Relaxed surfaces of OsSbSe (P21/c)

Miller indices refer to the conventional cell with roughly a = 6.4 Å, b = 6.3 Å, c = 6.5 Å, beta = 113.9°. A slab's termination, or an adsorbate's site, needn't be the most stable one. Unless it was free, the lattice is the bulk crystal's, which may come from another functional.

A (100) slab (8 Os, 8 Sb and 8 Se atoms), relaxed in RPBE:
24
Lattice="6.4435 0 0 0 6.6255 0 0 0 24.5092" pbc="T T F"
Se 5.579 3.168 7.304
Se 4.086 6.481 7.304
Os 6.291 0.854 7.986
Os 3.374 4.167 7.986
Sb 2.282 1.791 8.251
Sb 0.94 5.104 8.251
Sb 5.521 1.568 10.299
Sb 4.145 4.881 10.299
Os 3.149 2.512 10.693
Os 0.073 5.824 10.693
Se 2.418 0.115 11.357
Se 0.804 3.427 11.357
Se 4.025 2.438 13.153
Se 5.64 5.751 13.153
Os 3.294 0.041 13.816
Os 6.371 3.354 13.816
Sb 0.923 0.985 14.21
Sb 2.299 4.297 14.21
Sb 4.162 0.761 16.259
Sb 5.503 4.074 16.259
Os 0.153 1.699 16.523
Os 3.069 5.011 16.523
Se 2.357 2.697 17.205
Se 0.865 6.01 17.205

A (100) slab with H added as an adsorbate (1 H, 8 Os, 8 Sb and 8 Se atoms), relaxed in RPBE with the first 16 atoms held:
25
Lattice="6.4435 0 0 0 6.6255 0 0 0 24.5092" pbc="T T F"
Se 5.579 3.168 6.054
Se 4.086 6.481 6.054
Os 6.291 0.854 6.736
Os 3.374 4.167 6.736
Sb 2.282 1.791 7.001
Sb 0.94 5.104 7.001
Sb 5.521 1.568 9.049
Sb 4.145 4.881 9.049
Os 3.149 2.512 9.443
Os 0.073 5.824 9.443
Se 2.418 0.115 10.107
Se 0.804 3.427 10.107
Se 4.025 2.438 11.903
Se 5.64 5.751 11.903
Os 3.294 0.041 12.566
Os 6.371 3.354 12.566
Sb 2.292 4.301 12.937
Sb 0.926 0.995 12.992
Sb 4.164 0.846 15.007
Sb 5.537 4.165 15.054
Os 3.073 5.103 15.222
Os 0.125 1.829 15.343
Se 2.364 2.799 15.913
Se 0.925 6.034 15.99
H 6.248 1.752 16.952

A (100) slab with H added as an adsorbate (1 H, 8 Os, 8 Sb and 8 Se atoms, net moment 1 μB), relaxed in RPBE with the first 16 atoms held:
25
Lattice="6.4435 0 0 0 6.6255 0 0 0 24.5092" pbc="T T F"
Se 5.579 3.168 6.054
Se 4.086 6.481 6.054
Os 6.291 0.854 6.736
Os 3.374 4.167 6.736
Sb 2.282 1.791 7.001
Sb 0.94 5.104 7.001
Sb 5.521 1.568 9.049
Sb 4.145 4.881 9.049
Os 3.149 2.512 9.443
Os 0.073 5.824 9.443
Se 2.418 0.115 10.107
Se 0.804 3.427 10.107
Se 4.025 2.438 11.903
Se 5.64 5.751 11.903
Os 3.294 0.041 12.566
Os 6.371 3.354 12.566
Sb 2.25 4.339 12.889
Sb 0.931 0.99 12.991
H 3.84 3.744 14.26
Sb 4.227 0.696 15.022
Sb 5.73 4.049 15.158
Os 3.199 4.868 15.246
Os 0.226 1.606 15.344
Se 2.428 2.572 16.086
Se 1.036 5.974 16.07

A (100) slab with H added as an adsorbate (1 H, 8 Os, 8 Sb and 8 Se atoms, net moment 1 μB), relaxed in RPBE with the first 16 atoms held:
25
Lattice="6.4435 0 0 0 6.6255 0 0 0 24.5092" pbc="T T F"
Se 5.579 3.168 6.054
Se 4.086 6.481 6.054
Os 6.291 0.854 6.736
Os 3.374 4.167 6.736
Sb 2.282 1.791 7.001
Sb 0.94 5.104 7.001
Sb 5.521 1.568 9.049
Sb 4.145 4.881 9.049
Os 3.149 2.512 9.443
Os 0.073 5.824 9.443
Se 2.418 0.115 10.107
Se 0.804 3.427 10.107
Se 4.025 2.438 11.903
Se 5.64 5.751 11.903
Os 3.294 0.041 12.566
Os 6.371 3.354 12.566
Sb 0.92 0.984 12.97
Sb 2.297 4.31 12.987
Sb 4.223 0.642 14.979
Sb 5.504 4.009 15.052
Os 0.131 1.614 15.321
Os 3.088 4.98 15.343
Se 2.354 2.621 15.923
Se 0.882 5.957 16.014
H 2.525 2.454 17.407
